Relaxed structures: ZnS0.4375Te0.5625/AlAs0.625Sb0.375 on AlAs0.625Sb0.375(110)

Each layer is strained to the substrate's lattice, and an alloy is one quasirandom cell.

Bulk ZnS0.4375Te0.5625, strained in its (110) plane (7 S, 9 Te and 16 Zn atoms), relaxed in r2SCAN+rVV10:
32
Lattice="8.2774 0 0 0 11.706 0 0 0 8.0967" pbc="T T T"
Te 6.226 4.435 1.084
S 2.038 4.453 1.105
S 2.05 10.205 1.088
S 6.243 10.204 1.118
Zn 4.147 11.388 1.061
Zn 0.155 5.894 1.172
Zn 3.972 5.859 1.183
Zn 0.024 11.529 1.164
Zn 1.93 2.885 2.874
Zn 6.198 8.635 2.898
S 0.082 1.367 2.977
Te 4.107 1.407 2.99
Zn 6.408 2.695 3.032
S 0.041 7.424 2.973
S 4.081 7.419 2.969
Zn 2.057 8.768 3.005
Zn 4.121 6.027 4.866
Zn 0.007 6.068 4.886
Zn 0.18 11.682 4.889
Te 2.042 4.437 5.004
Te 6.228 4.446 4.979
S 2.029 10.19 4.971
Te 6.23 10.221 5.001
Zn 3.938 11.544 5.026
Te 0.047 1.383 7.124
Te 4.07 1.373 7.135
Zn 6.194 2.899 7.079
Te 0.052 7.408 7.131
Te 4.097 7.41 7.125
Zn 2.051 9.059 7.087
Zn 2.052 3.081 7.279
Zn 6.233 8.914 7.273

A superlattice of the two layers (32 Al, 20 As, 14 S, 12 Sb, 18 Te and 32 Zn atoms), relaxed in r2SCAN:
128
Lattice="8.2774 0 0 0 11.706 0 0 0 32.7434" pbc="T T T"
Zn 4.145 11.487 0.741
Zn 0.142 5.915 0.94
Zn 0.028 11.61 0.941
S 2.01 4.328 0.971
S 2.033 10.175 1.048
S 6.258 10.156 0.998
Te 6.233 4.372 1.071
Zn 3.948 5.795 1.152
Zn 1.919 2.784 2.796
Zn 6.191 8.574 2.826
S 0.074 1.278 2.91
Te 4.108 1.308 2.863
S 0.039 7.347 2.87
Zn 6.407 2.611 2.995
S 4.072 7.352 2.962
Zn 2.046 8.7 2.984
Zn 0.007 5.993 4.789
Zn 4.123 5.959 4.836
Zn 0.172 11.6 4.819
Te 2.044 4.361 4.906
Te 6.226 4.371 4.933
S 2.025 10.123 4.927
Te 6.223 10.146 4.926
Zn 3.938 11.482 4.934
Zn 6.189 2.838 7.038
Zn 2.042 8.977 7.035
Te 0.038 1.313 7.054
Te 4.066 1.303 7.065
Te 0.049 7.314 7.059
Te 4.089 7.333 7.081
Zn 2.044 3.009 7.191
Zn 6.232 8.823 7.193
S 2.03 4.361 9.125
S 2.041 10.134 9.126
S 6.237 10.135 9.117
Zn 4.139 11.327 9.103
Te 6.211 4.354 9.155
Zn 0.148 5.807 9.212
Zn 3.949 5.781 9.219
Zn 0.017 11.459 9.188
Zn 1.922 2.786 10.9
Zn 6.189 8.568 10.892
S 0.068 1.277 11.021
S 0.034 7.349 11.018
S 4.073 7.354 10.987
Zn 2.046 8.703 11.048
Te 4.1 1.31 11.078
Zn 6.399 2.618 11.113
Zn 4.121 5.914 12.833
Zn 0.006 5.975 12.928
Zn 0.154 11.585 12.937
Te 2.039 4.357 12.998
S 2.022 10.114 13.028
Te 6.217 10.127 12.998
Te 6.229 4.367 13.064
Zn 3.943 11.472 13.159
Te 0.036 1.416 15.114
Te 4.075 7.293 15.087
Te 4.104 1.424 15.237
Te 0.041 7.302 15.214
Zn 6.196 8.808 15.249
Zn 2.045 9.031 15.168
Zn 6.233 3.014 15.317
Zn 2.048 3.071 15.32
Al 4.132 5.717 17.243
As 2.051 10.331 17.242
As 2.055 4.409 17.333
As 6.23 4.415 17.278
Sb 6.213 10.321 17.306
Al 0.103 0.072 17.404
Al 0.014 5.787 17.418
Al 4.022 0.048 17.502
Al 6.214 2.941 19.238
Al 1.971 8.864 19.206
As 0.032 1.615 19.325
Sb 4.115 7.342 19.288
As 4.108 1.615 19.398
Al 2.062 3.033 19.377
As 0.056 7.315 19.371
Al 6.335 8.746 19.378
Al 0.013 0.302 21.428
Sb 6.246 4.413 21.427
Al 4.011 5.798 21.404
Sb 2.042 10.361 21.4
Sb 6.25 10.37 21.447
Al 4.137 0.241 21.464
As 2.021 4.388 21.459
Al 0.121 5.966 21.462
As 0.04 1.591 23.537
As 4.111 1.592 23.544
Al 2.06 3.015 23.53
As 0.059 7.33 23.544
Sb 4.115 7.346 23.513
Al 6.336 8.765 23.525
Al 6.229 2.917 23.598
Al 1.976 8.888 23.601
As 6.26 4.418 25.536
Al 4.031 0.134 25.554
Al 0.108 0.177 25.566
As 2.045 4.414 25.576
Al 4.149 5.707 25.557
Al 0.022 5.87 25.559
As 2.039 10.373 25.565
Sb 6.237 10.36 25.61
As 4.112 1.619 27.54
Al 6.23 2.942 27.488
Al 1.976 8.864 27.517
As 0.039 1.612 27.578
Al 2.06 3.037 27.635
As 0.057 7.311 27.589
Sb 4.117 7.324 27.617
Al 6.335 8.748 27.687
Al 4.132 0.256 29.598
Al 0.022 0.3 29.669
As 2.024 4.392 29.743
Sb 6.248 4.416 29.672
Al 0.119 5.989 29.7
Sb 2.051 10.371 29.685
Al 4.018 5.817 29.756
Sb 6.243 10.383 29.758
As 4.094 1.496 31.715
Al 6.215 2.771 31.727
As 0.045 1.5 31.817
Al 2.054 2.965 31.788
As 0.055 7.385 31.751
Sb 4.114 7.361 31.874
Al 6.327 8.806 31.871
Al 1.981 8.88 31.871
